Relaxed structures from a DFT study of these cases:
- MoF6 adsorbed on a full inhibitor layer of aniline (bound by aniline → C6H6N* + ½ H2; 4.5 per nm²) on bare TiN(100)
- the reaction MoF6 → MoF5* + F* at a full inhibitor layer of aniline (bound by aniline → C6H6N* + ½ H2; 4.5 per nm²) on bare TiN(100)
- the reaction MoF6 → MoF6* (between the inhibitors) at a full inhibitor layer of aniline (bound by aniline → C6H6N* + ½ H2; 4.5 per nm²) on bare TiN(100)
- the reaction [C6H5N]H* + MoF6 → [C6H5N]MoF5* + HF at a full inhibitor layer of aniline (bound by aniline → C6H6N* + ½ H2; 4.5 per nm²) on bare TiN(100)
- MoF6 adsorbed on a full inhibitor layer of aniline (bound by aniline → C6H6N* + ½ H2; 4.5 per nm²), less one molecule per cell, on bare TiN(100)
- the reaction MoF6 → MoF5* + F* at a full inhibitor layer of aniline (bound by aniline → C6H6N* + ½ H2; 4.5 per nm²), less one molecule per cell, on bare TiN(100)
- the reaction MoF6 → MoF6* (between the inhibitors) at a full inhibitor layer of aniline (bound by aniline → C6H6N* + ½ H2; 4.5 per nm²), less one molecule per cell, on bare TiN(100)
- the reaction [C6H5N]H* + MoF6 → [C6H5N]MoF5* + HF at a full inhibitor layer of aniline (bound by aniline → C6H6N* + ½ H2; 4.5 per nm²), less one molecule per cell, on bare TiN(100)

They can include metastable forms and reference structures, such as a clean host or a free molecule. Learned potentials proposed many of the starting structures, and made any amorphous part.

A slab (C48F5H47MoN88Ti80, net moment 1.1 μB), relaxed in r2SCAN+rVV10 with the first 80 atoms held:
269
Lattice="13.3585 0 0 0 13.3585 0 0 0 30" pbc="T T F"
N 0 0 6
N 6.679 0 6
Ti 4.676 0.668 6
Ti 11.355 0.668 6
N 2.672 1.336 6
N 9.351 1.336 6
Ti 0.668 2.004 6
Ti 7.347 2.004 6
N 5.343 2.672 6
N 12.023 2.672 6
Ti 3.34 3.34 6
Ti 10.019 3.34 6
N 1.336 4.008 6
N 8.015 4.008 6
Ti 6.011 4.676 6
Ti 12.691 4.676 6
N 4.008 5.343 6
N 10.687 5.343 6
Ti 2.004 6.011 6
Ti 8.683 6.011 6
N 0 6.679 6
N 6.679 6.679 6
Ti 4.676 7.347 6
Ti 11.355 7.347 6
N 2.672 8.015 6
N 9.351 8.015 6
Ti 0.668 8.683 6
Ti 7.347 8.683 6
N 5.343 9.351 6
N 12.023 9.351 6
Ti 3.34 10.019 6
Ti 10.019 10.019 6
N 1.336 10.687 6
N 8.015 10.687 6
Ti 6.011 11.355 6
Ti 12.691 11.355 6
N 4.008 12.023 6
N 10.687 12.023 6
Ti 2.004 12.691 6
Ti 8.683 12.691 6
Ti 0 0 8.112
Ti 6.679 0 8.112
N 4.676 0.668 8.112
N 11.355 0.668 8.112
Ti 2.672 1.336 8.112
Ti 9.351 1.336 8.112
N 0.668 2.004 8.112
N 7.347 2.004 8.112
Ti 5.343 2.672 8.112
Ti 12.023 2.672 8.112
N 3.34 3.34 8.112
N 10.019 3.34 8.112
Ti 1.336 4.008 8.112
Ti 8.015 4.008 8.112
N 6.011 4.676 8.112
N 12.691 4.676 8.112
Ti 4.008 5.343 8.112
Ti 10.687 5.343 8.112
N 2.004 6.011 8.112
N 8.683 6.011 8.112
Ti 0 6.679 8.112
Ti 6.679 6.679 8.112
N 4.676 7.347 8.112
N 11.355 7.347 8.112
Ti 2.672 8.015 8.112
Ti 9.351 8.015 8.112
N 0.668 8.683 8.112
N 7.347 8.683 8.112
Ti 5.343 9.351 8.112
Ti 12.023 9.351 8.112
N 3.34 10.019 8.112
N 10.019 10.019 8.112
Ti 1.336 10.687 8.112
Ti 8.015 10.687 8.112
N 6.011 11.355 8.112
N 12.691 11.355 8.112
Ti 4.008 12.023 8.112
Ti 10.687 12.023 8.112
N 2.004 12.691 8.112
N 8.683 12.691 8.112
Ti 4.715 0.637 10.224
Ti 11.388 0.647 10.226
N 2.683 1.327 10.234
N 9.363 1.328 10.245
Ti 0.668 1.994 10.241
Ti 7.357 2.01 10.224
N 5.34 2.676 10.235
N 12.019 2.676 10.241
Ti 3.305 3.345 10.222
Ti 9.991 3.353 10.216
N 8.022 4.007 10.245
Ti 6.061 4.691 10.216
Ti 12.737 4.685 10.227
N 4.008 5.345 10.241
N 10.687 5.344 10.246
Ti 1.96 5.999 10.209
Ti 8.639 6.01 10.217
Ti 4.701 7.347 10.214
Ti 11.37 7.34 10.22
N 2.676 8.013 10.229
N 9.346 8.012 10.242
Ti 0.664 8.686 10.236
Ti 7.329 8.68 10.235
N 12.015 9.362 10.243
Ti 9.983 10.032 10.233
Ti 3.34 10.052 10.21
Ti 6.047 11.354 10.238
Ti 12.729 11.368 10.247
N 10.681 12.022 10.248
Ti 1.968 12.686 10.237
Ti 8.635 12.689 10.231
N 0.002 0.001 10.259
N 6.684 0.004 10.259
N 1.336 3.997 10.253
N 6.673 6.685 10.254
N 13.352 6.687 10.253
N 5.339 9.358 10.269
N 1.343 10.681 10.283
N 8.012 10.681 10.263
N 4.013 12.03 10.251
Ti 2.646 1.345 12.228
Ti 9.355 1.358 12.237
Ti 5.366 2.67 12.207
Ti 12.045 2.661 12.226
Ti 3.995 5.336 12.22
Ti 10.682 5.346 12.23
Ti 2.651 8.001 12.208
Ti 9.328 8.009 12.249
Ti 12.035 9.351 12.226
N 3.362 10.022 12.23
Ti 10.67 12.03 12.239
N 4.682 0.697 12.323
N 11.341 0.666 12.339
N 7.371 2.032 12.296
N 3.363 3.335 12.319
N 10.046 3.338 12.315
N 6.008 4.675 12.323
N 2.011 6.014 12.313
N 8.69 6.02 12.312
N 4.631 7.336 12.296
N 11.308 7.352 12.302
N 7.329 8.648 12.317
N 0.673 8.69 12.345
N 10.027 10.02 12.339
N 6.014 11.36 12.321
Ti 4.035 12.058 12.335
N 2.003 12.694 12.31
N 0.67 1.997 12.354
N 12.68 4.678 12.35
Ti 5.306 9.34 12.385
N 12.702 11.344 12.365
N 8.685 12.707 12.384
Ti 1.37 4.02 12.525
Ti 8.067 4.005 12.544
Ti 6.634 6.652 12.543
Ti 13.326 6.664 12.486
Ti 1.421 10.659 12.497
Ti 8.008 10.664 12.54
Ti 6.727 0.028 12.608
Ti 13.334 13.306 12.586
H 2.947 1.88 14.313
H 9.816 8.509 14.263
F 4.927 9.371 14.339
F 3.837 12.168 14.276
H 10.032 2.088 14.414
N 13.161 6.928 14.426
N 6.559 0.271 14.53
N 1.469 4.101 14.492
N 8.206 4.072 14.479
N 6.414 6.677 14.485
H 2.933 7.668 14.495
N 7.914 10.451 14.472
H 11.642 11.16 14.479
N 13.301 13.308 14.546
H 5.575 0.538 14.598
H 5.335 4.19 14.589
H 0.167 7.856 14.621
N 2.159 10.287 14.62
H 12.16 4.457 14.823
H 7.71 4.906 14.797
H 1.083 4.975 14.845
H 6.76 7.588 14.79
H 0.564 0.682 14.89
H 7.214 11.08 14.87
C 9.148 8.447 15.125
C 2.523 2.07 15.296
H 8.918 12.586 15.32
C 9.667 2.354 15.403
C 2.426 7.959 15.415
C 8.271 9.519 15.408
C 1.813 3.265 15.518
C 5.267 4.761 15.508
C 11.933 11.493 15.47
C 8.742 3.401 15.553
C 5.77 6.075 15.55
C 12.55 6.449 15.56
C 1.909 9.268 15.572
Mo 3.765 10.583 15.643
C 12.798 12.597 15.612
C 12.082 5.131 15.67
C 7.039 0.15 15.821
H 9.981 6.582 15.777
F 5.482 11.367 15.827
C 9.358 7.426 16.044
H 3.396 0.302 16.109
C 8.25 12.875 16.122
C 2.87 1.217 16.327
H 2.881 6.084 16.333
H 10.901 0.892 16.354
H 10.802 9.949 16.427
C 10.188 1.694 16.502
C 2.456 7.071 16.468
H 4.451 3.128 16.616
H 12.703 8.323 16.585
C 11.47 10.79 16.575
H 5.326 1.119 16.68
C 4.796 4.15 16.663
C 12.421 7.284 16.683
C 7.751 9.588 16.72
C 5.665 6.765 16.77
H 5.951 7.804 16.796
C 1.41 9.632 16.843
C 6.242 0.586 16.896
C 1.492 3.566 16.86
C 8.371 3.758 16.865
C 11.62 4.66 16.889
C 13.126 12.981 16.93
H 11.319 3.63 16.968
H 7.66 4.564 17.007
F 4.362 9.431 17.019
H 7.087 10.402 16.972
H 1.024 10.633 16.972
F 3.114 11.786 16.956
H 0.406 0.484 17.075
H 0.956 4.483 17.074
C 8.808 7.501 17.315
C 8.569 12.573 17.435
C 2.539 1.53 17.641
H 9.498 12.058 17.641
C 2.024 7.485 17.728
C 8.053 8.619 17.657
C 9.798 2.046 17.789
C 1.853 2.716 17.892
C 4.78 4.822 17.878
C 5.2 6.148 17.915
C 11.961 6.806 17.893
C 1.508 8.758 17.915
C 11.84 11.163 17.863
C 8.881 3.078 17.957
C 11.574 5.475 18.012
H 8.983 6.705 18.027
C 12.66 12.277 18.027
C 6.574 0.294 18.203
H 2.805 0.847 18.439
C 7.731 12.932 18.482
H 10.195 1.511 18.642
H 2.104 6.8 18.564
H 11.89 7.481 18.739
H 7.632 8.708 18.653
H 11.471 10.61 18.719
H 4.425 4.321 18.77
H 5.151 6.72 18.835
H 1.588 2.986 18.909
H 1.176 9.079 18.895
H 5.919 0.62 19.004
H 8.555 3.359 18.953
H 11.216 5.078 18.955
H 12.948 12.602 19.021
H 7.991 12.678 19.503

A slab (C42F6H42MoN87Ti80), relaxed in r2SCAN+rVV10 with the first 80 atoms held:
258
Lattice="13.3585 0 0 0 13.3585 0 0 0 27.5" pbc="T T F"
N 0 0 6
N 6.679 0 6
Ti 4.676 0.668 6
Ti 11.355 0.668 6
N 2.672 1.336 6
N 9.351 1.336 6
Ti 0.668 2.004 6
Ti 7.347 2.004 6
N 5.343 2.672 6
N 12.023 2.672 6
Ti 3.34 3.34 6
Ti 10.019 3.34 6
N 1.336 4.008 6
N 8.015 4.008 6
Ti 6.011 4.676 6
Ti 12.691 4.676 6
N 4.008 5.343 6
N 10.687 5.343 6
Ti 2.004 6.011 6
Ti 8.683 6.011 6
N 0 6.679 6
N 6.679 6.679 6
Ti 4.676 7.347 6
Ti 11.355 7.347 6
N 2.672 8.015 6
N 9.351 8.015 6
Ti 0.668 8.683 6
Ti 7.347 8.683 6
N 5.343 9.351 6
N 12.023 9.351 6
Ti 3.34 10.019 6
Ti 10.019 10.019 6
N 1.336 10.687 6
N 8.015 10.687 6
Ti 6.011 11.355 6
Ti 12.691 11.355 6
N 4.008 12.023 6
N 10.687 12.023 6
Ti 2.004 12.691 6
Ti 8.683 12.691 6
Ti 0 0 8.112
Ti 6.679 0 8.112
N 4.676 0.668 8.112
N 11.355 0.668 8.112
Ti 2.672 1.336 8.112
Ti 9.351 1.336 8.112
N 0.668 2.004 8.112
N 7.347 2.004 8.112
Ti 5.343 2.672 8.112
Ti 12.023 2.672 8.112
N 3.34 3.34 8.112
N 10.019 3.34 8.112
Ti 1.336 4.008 8.112
Ti 8.015 4.008 8.112
N 6.011 4.676 8.112
N 12.691 4.676 8.112
Ti 4.008 5.343 8.112
Ti 10.687 5.343 8.112
N 2.004 6.011 8.112
N 8.683 6.011 8.112
Ti 0 6.679 8.112
Ti 6.679 6.679 8.112
N 4.676 7.347 8.112
N 11.355 7.347 8.112
Ti 2.672 8.015 8.112
Ti 9.351 8.015 8.112
N 0.668 8.683 8.112
N 7.347 8.683 8.112
Ti 5.343 9.351 8.112
Ti 12.023 9.351 8.112
N 3.34 10.019 8.112
N 10.019 10.019 8.112
Ti 1.336 10.687 8.112
Ti 8.015 10.687 8.112
N 6.011 11.355 8.112
N 12.691 11.355 8.112
Ti 4.008 12.023 8.112
Ti 10.687 12.023 8.112
N 2.004 12.691 8.112
N 8.683 12.691 8.112
N 13.354 0.007 10.242
Ti 4.683 0.657 10.229
Ti 11.339 0.665 10.236
N 2.677 1.331 10.249
N 9.351 1.332 10.242
Ti 0.69 2.026 10.209
Ti 7.361 1.986 10.236
N 5.342 2.678 10.243
N 12.018 2.68 10.239
Ti 3.313 3.344 10.229
Ti 9.986 3.359 10.226
Ti 6.057 4.694 10.229
Ti 12.725 4.691 10.22
N 4.01 5.344 10.248
N 10.688 5.344 10.248
Ti 1.967 6.013 10.229
Ti 8.65 6.008 10.224
Ti 4.701 7.337 10.229
Ti 11.387 7.33 10.224
N 9.36 8.011 10.241
Ti 0.679 8.675 10.226
Ti 7.348 8.676 10.234
N 5.339 9.36 10.243
N 12.016 9.353 10.238
Ti 3.306 10.03 10.235
Ti 9.98 10.04 10.22
Ti 12.73 11.34 10.214
Ti 6.055 11.367 10.235
N 10.687 12.023 10.245
Ti 1.994 12.685 10.226
Ti 8.644 12.688 10.222
N 6.671 0.004 10.259
N 1.339 4.014 10.255
N 8.015 4 10.259
N 0.002 6.684 10.256
N 6.681 6.686 10.261
N 2.682 8.008 10.252
N 1.337 10.683 10.253
N 8.015 10.682 10.253
N 4.014 12.019 10.251
Ti 5.348 2.656 12.221
Ti 12.041 2.66 12.218
Ti 4.013 5.353 12.24
Ti 9.35 8.027 12.221
Ti 5.361 9.342 12.225
Ti 12.038 9.357 12.223
Ti 10.69 12.031 12.231
Ti 13.349 13.351 12.234
N 4.643 0.671 12.328
Ti 2.643 1.349 12.299
Ti 9.351 1.329 12.279
N 0.653 1.994 12.273
N 7.339 1.982 12.308
N 3.362 3.346 12.34
N 10.038 3.349 12.308
N 6.018 4.679 12.339
N 12.672 4.676 12.313
Ti 10.695 5.34 12.263
N 8.706 6.017 12.33
N 4.662 7.352 12.343
N 11.347 7.367 12.324
Ti 2.66 8.024 12.267
N 0.667 8.671 12.303
N 7.358 8.682 12.337
N 3.353 10.027 12.344
N 10.036 10.02 12.336
N 6.011 11.355 12.336
N 12.674 11.367 12.348
Ti 3.989 12.03 12.253
N 1.997 12.691 12.334
N 8.691 12.699 12.323
N 11.362 0.67 12.384
N 2.016 6.018 12.355
Ti 1.368 4.024 12.495
Ti 8.033 3.998 12.505
Ti 6.671 6.672 12.541
Ti 13.33 6.685 12.539
Ti 1.341 10.688 12.508
Ti 6.651 13.346 12.54
Ti 8.056 10.685 12.563
H 10.091 2.097 14.144
H 10.593 6.347 14.291
N 1.221 3.768 14.446
H 4.901 4.79 14.43
H 3.235 8.855 14.354
N 6.463 0.093 14.501
H 3.133 1.916 14.528
N 7.998 3.751 14.468
N 13.261 6.598 14.503
N 6.691 6.794 14.514
N 1.154 10.527 14.464
N 8.097 10.764 14.506
H 10.044 8.909 14.637
H 5.364 11.012 14.714
H 6.95 0.924 14.835
H 0.549 4.415 14.85
H 7.329 7.517 14.845
H 7.565 11.6 14.764
C 2.153 1.578 14.879
C 9.406 1.823 14.944
H 7.347 4.375 14.94
H 0.795 6.824 14.941
H 0.479 11.18 14.852
C 1.128 2.538 15.041
C 11.032 5.849 15.154
C 2.544 8.666 15.175
C 8.415 2.764 15.316
H 2.832 12.952 15.323
H 10.518 0.065 15.447
C 2.028 0.307 15.434
C 5.131 5.154 15.428
C 12.404 6.035 15.423
C 1.478 9.568 15.384
C 5.057 11.709 15.488
C 5.573 13.02 15.474
C 6.082 6.183 15.588
C 9.597 9.172 15.594
C 8.585 10.151 15.639
C 9.744 0.756 15.771
C 13.34 2.165 15.767
H 12.553 2.896 15.927
H 9.12 5.282 15.901
H 3.729 7.07 15.967
C 10.177 5.326 16.118
C 2.886 7.724 16.141
C 0.897 13.32 16.16
C 13.241 0.904 16.331
H 3.766 3.787 16.361
C 5.202 0.515 16.532
H 5.543 1.543 16.517
C 4.512 4.558 16.519
C 7.873 2.632 16.613
C 0.763 9.452 16.595
H 3.953 10.231 16.576
C 4.292 11.258 16.563
C 12.872 5.616 16.687
H 10.909 7.895 16.703
H 0.846 12.358 16.655
C 10.105 8.616 16.762
H 13.278 10.113 16.769
H 12.376 0.667 16.939
H 0.566 5.724 16.92
C 6.4 6.566 16.908
C 8.087 10.515 16.908
C 9.137 0.6 17.007
H 7.151 3.368 16.955
H 7.302 11.262 16.964
H 7.133 7.354 17.063
C 2.182 7.641 17.334
C 8.229 1.573 17.43
C 10.658 4.919 17.353
C 1.115 8.516 17.548
C 4.431 0.062 17.587
C 12.016 5.071 17.628
C 3.983 12.101 17.621
H 9.387 13.121 17.646
F 2.323 2.621 17.782
C 4.834 4.954 17.812
C 5.784 5.961 17.991
C 9.599 8.985 18.003
H 9.986 4.505 18.094
H 2.454 6.906 18.081
C 8.58 9.934 18.063
H 4.167 0.745 18.385
H 7.774 1.494 18.411
H 0.547 8.456 18.469
H 3.389 11.747 18.454
H 12.42 4.756 18.581
H 4.357 4.486 18.663
F 13.286 2.458 18.939
H 9.996 8.541 18.907
H 6.045 6.282 18.993
H 8.17 10.231 19.021
F 1.509 4.522 19.354
Mo 1.682 2.665 19.539
F 1.862 0.814 19.62
F 3.445 2.869 20.122
F 1.092 2.751 21.287

A slab (C42F6H42MoN87Ti80), relaxed in r2SCAN+rVV10 with the first 80 atoms held:
258
Lattice="13.3585 0 0 0 13.3585 0 0 0 27.5" pbc="T T F"
N 0 0 6
N 6.679 0 6
Ti 4.676 0.668 6
Ti 11.355 0.668 6
N 2.672 1.336 6
N 9.351 1.336 6
Ti 0.668 2.004 6
Ti 7.347 2.004 6
N 5.343 2.672 6
N 12.023 2.672 6
Ti 3.34 3.34 6
Ti 10.019 3.34 6
N 1.336 4.008 6
N 8.015 4.008 6
Ti 6.011 4.676 6
Ti 12.691 4.676 6
N 4.008 5.343 6
N 10.687 5.343 6
Ti 2.004 6.011 6
Ti 8.683 6.011 6
N 0 6.679 6
N 6.679 6.679 6
Ti 4.676 7.347 6
Ti 11.355 7.347 6
N 2.672 8.015 6
N 9.351 8.015 6
Ti 0.668 8.683 6
Ti 7.347 8.683 6
N 5.343 9.351 6
N 12.023 9.351 6
Ti 3.34 10.019 6
Ti 10.019 10.019 6
N 1.336 10.687 6
N 8.015 10.687 6
Ti 6.011 11.355 6
Ti 12.691 11.355 6
N 4.008 12.023 6
N 10.687 12.023 6
Ti 2.004 12.691 6
Ti 8.683 12.691 6
Ti 0 0 8.112
Ti 6.679 0 8.112
N 4.676 0.668 8.112
N 11.355 0.668 8.112
Ti 2.672 1.336 8.112
Ti 9.351 1.336 8.112
N 0.668 2.004 8.112
N 7.347 2.004 8.112
Ti 5.343 2.672 8.112
Ti 12.023 2.672 8.112
N 3.34 3.34 8.112
N 10.019 3.34 8.112
Ti 1.336 4.008 8.112
Ti 8.015 4.008 8.112
N 6.011 4.676 8.112
N 12.691 4.676 8.112
Ti 4.008 5.343 8.112
Ti 10.687 5.343 8.112
N 2.004 6.011 8.112
N 8.683 6.011 8.112
Ti 0 6.679 8.112
Ti 6.679 6.679 8.112
N 4.676 7.347 8.112
N 11.355 7.347 8.112
Ti 2.672 8.015 8.112
Ti 9.351 8.015 8.112
N 0.668 8.683 8.112
N 7.347 8.683 8.112
Ti 5.343 9.351 8.112
Ti 12.023 9.351 8.112
N 3.34 10.019 8.112
N 10.019 10.019 8.112
Ti 1.336 10.687 8.112
Ti 8.015 10.687 8.112
N 6.011 11.355 8.112
N 12.691 11.355 8.112
Ti 4.008 12.023 8.112
Ti 10.687 12.023 8.112
N 2.004 12.691 8.112
N 8.683 12.691 8.112
N 13.353 0.004 10.25
Ti 4.685 0.652 10.227
Ti 11.359 0.668 10.247
N 9.354 1.331 10.243
Ti 0.673 2.016 10.218
Ti 7.359 1.995 10.229
N 5.342 2.677 10.241
Ti 3.319 3.344 10.224
Ti 10 3.354 10.237
N 1.341 4.013 10.248
Ti 6.057 4.695 10.224
Ti 12.721 4.68 10.239
N 4.011 5.345 10.245
Ti 1.968 6.02 10.223
Ti 8.652 6.002 10.228
Ti 4.702 7.336 10.226
Ti 11.383 7.325 10.221
N 2.682 8.012 10.247
N 9.359 8.009 10.242
Ti 0.674 8.674 10.222
Ti 7.349 8.678 10.233
N 5.338 9.359 10.241
N 12.014 9.354 10.239
Ti 3.307 10.032 10.235
Ti 9.981 10.036 10.219
Ti 6.055 11.364 10.229
Ti 12.73 11.351 10.225
N 10.686 12.024 10.248
Ti 1.979 12.69 10.235
Ti 8.643 12.685 10.222
N 6.671 0.005 10.256
N 2.674 1.333 10.251
N 12.019 2.678 10.255
N 8.021 4 10.256
N 10.689 5.341 10.253
N -0.001 6.68 10.253
N 6.682 6.686 10.26
N 1.336 10.682 10.252
N 8.015 10.681 10.251
N 4.009 12.02 10.252
Ti 5.343 2.659 12.219
Ti 4.022 5.351 12.237
Ti 9.349 8.026 12.222
Ti 5.357 9.342 12.223
Ti 12.032 9.359 12.223
Ti 10.683 12.025 12.235
N 4.638 0.673 12.317
Ti 9.341 1.335 12.262
Ti 2.642 1.359 12.292
N 0.66 1.998 12.257
N 7.341 1.989 12.304
Ti 12.056 2.65 12.278
N 3.37 3.342 12.333
N 10.039 3.337 12.334
N 6.013 4.681 12.33
N 12.686 4.679 12.34
Ti 10.696 5.331 12.27
N 2.018 6.028 12.337
N 8.704 6.016 12.332
N 4.663 7.353 12.342
N 11.341 7.365 12.319
Ti 2.664 8.013 12.26
N 0.666 8.662 12.287
N 7.356 8.679 12.332
N 3.351 10.026 12.347
N 10.03 10.018 12.342
N 6.005 11.352 12.323
Ti 3.987 12.03 12.258
N 2.009 12.68 12.323
N 8.685 12.698 12.327
Ti 13.347 13.338 12.318
N 11.342 0.662 12.367
Ti 1.399 4.062 12.43
N 12.671 11.357 12.351
Ti 8.031 3.996 12.509
Ti 6.668 6.673 12.531
Ti 13.319 6.703 12.534
Ti 1.34 10.674 12.496
Ti 6.65 13.344 12.51
Ti 8.045 10.681 12.565
H 9.825 1.878 14.287
H 10.576 6.37 14.336
H 4.84 4.821 14.444
H 3.268 8.867 14.377
N 1.103 10.454 14.442
N 6.412 0.097 14.465
N 7.974 3.823 14.461
N 1.48 4.075 14.487
N 13.239 6.706 14.505
N 6.688 6.782 14.514
N 8.01 10.752 14.498
H 0.798 4.791 14.726
H 9.965 8.914 14.684
H 5.184 11.091 14.733
H 7.464 11.585 14.742
H 6.942 0.895 14.811
C 1.03 2.847 14.842
H 7.347 7.486 14.846
H 0.313 10.982 14.796
C 1.936 1.75 14.866
H 3.002 1.959 14.919
H 7.417 4.567 14.874
H 0.746 7.024 14.941
C 0.083 0.199 14.982
C 1.464 0.449 14.96
H 2.156 12.977 15.034
C 12.567 1.285 15.148
C 9.113 1.773 15.11
C 13.011 2.587 15.091
C 11.048 5.88 15.186
C 2.582 8.677 15.201
H 13.057 12.573 15.203
H 12.328 3.417 15.251
H 11.529 1.088 15.364
C 8.248 2.853 15.386
C 5.072 5.2 15.435
C 12.414 6.11 15.435
C 1.46 9.513 15.368
C 4.813 11.866 15.399
C 5.401 13.146 15.356
C 6.052 6.204 15.588
C 9.472 9.155 15.625
C 8.454 10.125 15.643
H 9.895 13.231 15.763
H 9.18 5.195 15.946
C 9.255 0.716 16.004
C 10.238 5.277 16.142
H 3.866 7.215 16.088
C 2.975 7.809 16.218
C 4.966 0.736 16.301
H 5.386 1.735 16.264
H 3.645 3.91 16.36
C 3.919 11.535 16.417
C 4.421 4.648 16.529
H 3.537 10.526 16.477
C 0.716 9.379 16.557
C 7.662 2.891 16.669
C 12.922 5.677 16.678
H 13.185 9.984 16.685
H 10.77 7.901 16.779
C 9.948 8.604 16.809
F 11.442 11.737 16.754
H 7.039 3.74 16.932
H 0.614 5.838 16.891
C 6.37 6.597 16.907
C 7.908 10.483 16.892
H 7.118 11.227 16.921
H 7.125 7.364 17.058
C 8.601 0.735 17.227
C 4.053 0.403 17.285
C 10.763 4.825 17.343
C 2.261 7.735 17.404
C 3.536 12.47 17.366
C 7.843 1.854 17.565
C 12.115 5.036 17.602
C 1.118 8.523 17.561
C 4.742 5.056 17.818
F 0.413 12.305 17.785
H 8.725 13.274 17.921
F 11.775 0.661 18.019
H 3.743 1.157 18.001
C 5.724 6.032 17.993
C 9.402 8.973 18.032
H 10.128 4.331 18.067
C 8.372 9.909 18.062
H 2.831 12.204 18.141
H 2.592 7.073 18.195
H 7.365 1.906 18.537
H 12.547 4.693 18.534
H 0.533 8.475 18.471
Mo 12.04 12.235 18.489
H 4.235 4.627 18.673
F 12.276 10.43 18.896
H 5.987 6.363 18.991
H 9.795 8.556 18.951
H 7.946 10.217 19.01
F 10.3 12.14 19.146
F 12.697 12.734 20.148
